Relaxed structures from a DFT study of 1,2,4-triazole adsorbed on bare α-MoO3(010)

They can include metastable forms and reference structures, such as a clean host or a free molecule. Learned potentials proposed many of the starting structures, and made any amorphous part.

A slab (C2H3Mo18N3O54), relaxed in r2SCAN+rVV10 with the first 27 atoms held:
80
Lattice="11.0355 0 0 0 11.7096 0 0 0 27" pbc="T T F"
O 2.753 3.767 5
O 6.432 3.767 5
O 10.111 3.767 5
O 2.753 7.671 5
O 6.432 7.671 5
O 10.111 7.671 5
O 2.753 11.574 5
O 6.432 11.574 5
O 10.111 11.574 5
Mo 2.754 3.602 6.657
Mo 6.432 3.602 6.657
Mo 10.111 3.602 6.657
Mo 2.754 7.505 6.657
Mo 6.432 7.505 6.657
Mo 10.111 7.505 6.657
Mo 2.754 11.409 6.657
Mo 6.432 11.409 6.657
Mo 10.111 11.409 6.657
O 2.754 1.868 6.876
O 6.432 1.868 6.876
O 10.111 1.868 6.876
O 2.754 5.771 6.876
O 6.432 5.771 6.876
O 10.111 5.771 6.876
O 2.754 9.674 6.876
O 6.432 9.674 6.876
O 10.111 9.674 6.876
O 0.918 0 7.202
O 4.589 0.001 7.202
O 0.918 3.893 7.197
O 4.59 3.894 7.198
O 8.271 3.901 7.191
O 0.914 7.804 7.189
O 4.594 7.804 7.19
O 8.271 7.803 7.193
O 8.271 11.706 7.185
O 6.435 3.9 9.015
O 10.108 3.899 9.019
O 2.755 7.798 9.022
O 6.434 7.798 9.026
O 10.108 7.797 9.027
O 6.437 11.704 9.006
O 10.106 11.704 9.009
O 2.755 0.001 9.063
O 2.755 3.89 9.077
O 8.271 2.027 9.329
O 0.92 5.93 9.308
O 4.588 5.93 9.31
O 8.271 5.931 9.347
O 0.915 9.825 9.324
O 4.593 9.826 9.324
O 8.271 9.833 9.337
O 0.898 2.029 9.402
O 4.61 2.028 9.398
Mo 0.907 0.288 9.575
Mo 4.6 0.287 9.573
Mo 8.271 0.292 9.551
Mo 0.908 4.201 9.581
Mo 4.6 4.202 9.577
Mo 8.271 4.195 9.557
Mo 0.915 8.093 9.556
Mo 4.593 8.094 9.555
Mo 8.271 8.098 9.563
O 0.823 0.055 11.222
O 4.689 0.06 11.221
O 8.267 0.133 11.212
O 8.266 4.016 11.216
O 0.827 4.11 11.241
O 4.687 4.103 11.238
O 0.918 7.93 11.215
O 4.591 7.93 11.215
O 8.27 7.939 11.222
N 2.725 2.062 12.457
H 0.648 2.067 13.02
H 4.81 2.07 12.971
C 1.68 2.069 13.33
C 3.773 2.07 13.261
N 3.364 2.081 14.538
N 2.014 2.081 14.606
H 3.91 2.09 15.382

A slab (C2H3Mo18N3O54), relaxed in r2SCAN+rVV10 with the first 27 atoms held:
80
Lattice="11.0355 0 0 0 11.7096 0 0 0 27" pbc="T T F"
O 2.753 3.767 5
O 6.432 3.767 5
O 10.111 3.767 5
O 2.753 7.671 5
O 6.432 7.671 5
O 10.111 7.671 5
O 2.753 11.574 5
O 6.432 11.574 5
O 10.111 11.574 5
Mo 2.754 3.602 6.657
Mo 6.432 3.602 6.657
Mo 10.111 3.602 6.657
Mo 2.754 7.505 6.657
Mo 6.432 7.505 6.657
Mo 10.111 7.505 6.657
Mo 2.754 11.409 6.657
Mo 6.432 11.409 6.657
Mo 10.111 11.409 6.657
O 2.754 1.868 6.876
O 6.432 1.868 6.876
O 10.111 1.868 6.876
O 2.754 5.771 6.876
O 6.432 5.771 6.876
O 10.111 5.771 6.876
O 2.754 9.674 6.876
O 6.432 9.674 6.876
O 10.111 9.674 6.876
O 0.915 3.901 7.191
O 4.593 3.9 7.192
O 8.271 3.899 7.19
O 0.911 7.805 7.2
O 4.592 7.804 7.183
O 8.275 7.805 7.2
O 0.914 11.703 7.204
O 4.593 11.707 7.193
O 8.273 11.702 7.193
O 2.755 3.896 9.025
O 6.431 3.891 9.029
O 10.112 3.895 9.023
O 2.759 7.801 9.009
O 6.425 7.804 9
O 2.752 11.705 9.021
O 6.431 11.706 9.037
O 10.11 7.804 9.069
O 10.116 11.699 9.051
O 0.914 2.025 9.308
O 4.59 2.024 9.344
O 8.277 2.022 9.33
O 0.915 5.928 9.336
O 4.595 5.929 9.338
O 8.269 5.923 9.326
O 4.59 9.837 9.335
O 0.924 9.835 9.389
O 8.265 9.837 9.376
Mo 0.918 0.297 9.558
Mo 4.593 0.29 9.565
Mo 8.27 0.289 9.585
Mo 0.915 4.195 9.555
Mo 4.593 4.195 9.564
Mo 8.272 4.191 9.56
Mo 0.923 8.094 9.579
Mo 4.592 8.101 9.554
Mo 8.261 8.097 9.567
O 4.575 0.125 11.224
O 0.957 0.184 11.228
O 8.25 0.168 11.243
O 0.913 4.017 11.212
O 4.591 4.033 11.222
O 8.276 4.034 11.219
O 1.011 7.889 11.228
O 4.595 7.935 11.212
O 8.156 7.886 11.213
N 10.164 9.466 12.776
H 0.652 10.825 12.897
N 0.222 10.025 13.337
H 9.078 7.803 13.464
C 9.912 8.468 13.613
C 0.572 9.357 14.448
N 10.771 8.359 14.656
H 1.418 9.627 15.06

A slab (C2H3Mo18N3O54), relaxed in r2SCAN+rVV10 with the first 27 atoms held:
80
Lattice="11.0355 0 0 0 11.7096 0 0 0 27" pbc="T T F"
O 2.753 3.767 5
O 6.432 3.767 5
O 10.111 3.767 5
O 2.753 7.671 5
O 6.432 7.671 5
O 10.111 7.671 5
O 2.753 11.574 5
O 6.432 11.574 5
O 10.111 11.574 5
Mo 2.754 3.602 6.657
Mo 6.432 3.602 6.657
Mo 10.111 3.602 6.657
Mo 2.754 7.505 6.657
Mo 6.432 7.505 6.657
Mo 10.111 7.505 6.657
Mo 2.754 11.409 6.657
Mo 6.432 11.409 6.657
Mo 10.111 11.409 6.657
O 2.754 1.868 6.876
O 6.432 1.868 6.876
O 10.111 1.868 6.876
O 2.754 5.771 6.876
O 6.432 5.771 6.876
O 10.111 5.771 6.876
O 2.754 9.674 6.876
O 6.432 9.674 6.876
O 10.111 9.674 6.876
O 0.914 3.901 7.192
O 4.593 3.899 7.19
O 8.272 3.9 7.192
O 0.919 7.805 7.2
O 4.589 7.806 7.2
O 8.272 7.803 7.183
O 0.916 11.703 7.204
O 4.591 11.702 7.194
O 8.272 11.707 7.193
O 2.753 3.895 9.023
O 6.434 3.891 9.029
O 10.11 3.896 9.024
O 6.439 7.804 9
O 10.105 7.801 9.009
O 6.433 11.706 9.037
O 10.113 11.705 9.019
O 2.755 7.804 9.069
O 2.748 11.699 9.053
O 0.915 2.024 9.308
O 4.588 2.022 9.33
O 8.275 2.025 9.343
O 0.914 5.928 9.336
O 4.596 5.923 9.325
O 8.27 5.929 9.336
O 8.274 9.837 9.335
O 0.905 9.835 9.389
O 4.599 9.837 9.377
Mo 0.911 0.297 9.558
Mo 4.594 0.29 9.586
Mo 8.271 0.29 9.565
Mo 0.914 4.195 9.555
Mo 4.593 4.191 9.56
Mo 8.271 4.195 9.563
Mo 0.906 8.094 9.58
Mo 4.604 8.097 9.567
Mo 8.272 8.101 9.553
O 8.29 0.125 11.223
O 0.868 0.184 11.228
O 4.617 0.169 11.244
O 0.915 4.016 11.212
O 4.589 4.035 11.219
O 8.274 4.034 11.221
O 0.818 7.888 11.228
O 4.708 7.885 11.214
O 8.269 7.934 11.211
N 2.7 9.481 12.776
H 1.161 10.821 12.896
N 1.609 10.037 13.345
H 3.825 7.851 13.48
C 2.985 8.508 13.631
C 1.292 9.391 14.478
N 2.149 8.411 14.693
H 0.455 9.662 15.101

A slab (C2H3Mo18N3O54), relaxed in r2SCAN+rVV10 with the first 27 atoms held:
80
Lattice="11.0355 0 0 0 11.7096 0 0 0 27" pbc="T T F"
O 2.753 3.767 5
O 6.432 3.767 5
O 10.111 3.767 5
O 2.753 7.671 5
O 6.432 7.671 5
O 10.111 7.671 5
O 2.753 11.574 5
O 6.432 11.574 5
O 10.111 11.574 5
Mo 2.754 3.602 6.657
Mo 6.432 3.602 6.657
Mo 10.111 3.602 6.657
Mo 2.754 7.505 6.657
Mo 6.432 7.505 6.657
Mo 10.111 7.505 6.657
Mo 2.754 11.409 6.657
Mo 6.432 11.409 6.657
Mo 10.111 11.409 6.657
O 2.754 1.868 6.876
O 6.432 1.868 6.876
O 10.111 1.868 6.876
O 2.754 5.771 6.876
O 6.432 5.771 6.876
O 10.111 5.771 6.876
O 2.754 9.674 6.876
O 6.432 9.674 6.876
O 10.111 9.674 6.876
O 0.914 3.9 7.192
O 4.593 3.9 7.187
O 8.272 3.901 7.194
O 0.914 7.803 7.188
O 4.595 7.808 7.201
O 8.269 7.803 7.195
O 0.915 11.706 7.191
O 4.596 11.699 7.194
O 8.269 11.706 7.204
O 2.75 3.891 9.027
O 6.437 3.894 9.02
O 10.11 3.898 9.026
O 2.75 7.804 9.008
O 6.432 7.805 9.049
O 10.112 7.802 9.025
O 2.753 11.705 9.034
O 10.112 11.703 9.014
O 6.435 11.701 9.062
O 0.91 2.025 9.342
O 4.598 2.028 9.301
O 8.272 2.02 9.322
O 0.916 5.929 9.339
O 4.592 5.916 9.308
O 0.913 9.836 9.338
O 8.271 5.932 9.351
O 4.586 9.836 9.42
O 8.277 9.837 9.358
Mo 0.915 0.29 9.564
Mo 4.588 0.3 9.585
Mo 8.279 0.291 9.557
Mo 0.915 4.195 9.564
Mo 4.594 4.188 9.553
Mo 8.271 4.197 9.558
Mo 0.915 8.1 9.558
Mo 4.587 8.091 9.569
Mo 8.273 8.101 9.579
O 0.898 0.126 11.222
O 4.55 0.223 11.246
O 8.339 0.154 11.226
O 0.913 4.032 11.222
O 4.6 4.032 11.213
O 8.267 4.01 11.215
O 4.524 7.831 11.21
O 0.928 7.935 11.216
O 8.315 7.929 11.233
N 5.986 9.88 12.779
H 7.439 11.308 12.966
H 4.187 8.954 13.349
N 6.58 10.948 13.352
C 4.901 9.74 13.529
C 5.845 11.397 14.382
N 4.769 10.649 14.526
H 6.125 0.536 14.986
